Relaxed crystal structures

InAlP2S8 (P222), relaxed in optB86b-vdW:
{"group": "P222", "cell": {"a": 5.7, "b": 6.133, "c": 9.131}, "sites": [["In", "1a", 0, 0, 0], ["Al", "1g", 0, 0.5, 0.5], ["P", "1c", 0, 0.5, 0], ["P", "1h", 0.5, 0.5, 0.5], ["S", "4u", 0.2148, 0.297, 0.1253], ["S", "4u", 0.2752, 0.298, 0.6168]]}

AlPS4 (P222), relaxed in optB86b-vdW:
{"group": "P222", "cell": {"a": 5.68, "b": 5.678, "c": 9.273}, "sites": [["Al", "1a", 0, 0, 0], ["Al", "1g", 0, 0.5, 0.5], ["P", "1c", 0, 0.5, 0], ["P", "1h", 0.5, 0.5, 0.5], ["S", "4u", 0.2096, 0.2741, 0.1211], ["S", "4u", 0.2754, 0.2861, 0.6183]]}

P2S (P3121), relaxed in optB86b-vdW:
{"group": "P3_121", "cell": {"a": 6.32, "c": 6.068}, "sites": [["P", "6c", 0.2697, 0.0681, 0.5116], ["S", "3a", 0.726, 0, "1/3"]]}

SiP4S4 (P-4), relaxed in optB86b-vdW:
{"group": "P-4", "cell": {"a": 5.454, "c": 6.64}, "sites": [["Si", "1a", 0, 0, 0], ["S", "4h", 0.232, 0.2497, 0.1675], ["P", "4h", 0.1655, 0.2417, 0.4856]]}

AlPS4 (I-4), relaxed in optB86b-vdW:
{"group": "I-4", "cell": {"a": 5.493, "c": 8.77}, "sites": [["Al", "2a", 0, 0, 0], ["P", "2d", 0, 0.5, 0.75], ["S", "8g", 0.2798, 0.2327, 0.1258]]}

InPS4 (Cmcm), relaxed in optB86b-vdW:
{"group": "Cmcm", "cell": {"a": 7.418, "b": 10.688, "c": 7.143}, "sites": [["In", "4c", 0, 0.8558, 0.25], ["P", "4c", 0, 0.1473, 0.25], ["S", "8g", 0.2239, 0.0329, 0.25], ["S", "8f", 0, 0.2791, 0.0347]]}

AlPS4 (Cmcm), relaxed in optB86b-vdW:
{"group": "Cmcm", "cell": {"a": 7.713, "b": 10.235, "c": 6.819}, "sites": [["Al", "4c", 0, 0.8624, 0.25], ["P", "4c", 0, 0.1408, 0.25], ["S", "8g", 0.2114, 0.0176, 0.25], ["S", "8f", 0, 0.2736, 0.0175]]}

Si3P2S7 (C2), relaxed in optB86b-vdW:
{"group": "C2", "cell": {"a": 11.531, "b": 6.028, "c": 9.275, "beta": 111.08}, "sites": [["P", "4c", 0.1201, 0, 0.1677], ["S", "2a", 0, 0.2202, 0], ["Si", "4c", 0.9615, 0.7995, 0.1914], ["S", "4c", 0.8268, 0.7452, -0.0385], ["Si", "2b", 0, 0.7256, 0.5], ["S", "4c", 0.8694, -0.0592, 0.3345], ["S", "4c", 0.0532, 0.5258, 0.3423]]}

ZnSiP2S8 (P-42m), relaxed in optB86b-vdW:
{"group": "P-42m", "cell": {"a": 5.136, "c": 11.353}, "sites": [["Zn", "1a", 0, 0, 0], ["Si", "1c", 0, 0, 0.5], ["P", "2g", 0, 0, 0.2484], ["S", "4n", 0.2286, 0.2286, 0.1479], ["S", "4n", 0.22, 0.22, 0.6252]]}

AlPS4 (P-42m), relaxed in optB86b-vdW:
{"group": "P-42m", "cell": {"a": 5.205, "c": 5.668}, "sites": [["Al", "1a", 0, 0, 0], ["P", "1c", 0, 0, 0.5], ["S", "4n", 0.2223, 0.2223, 0.2753]]}
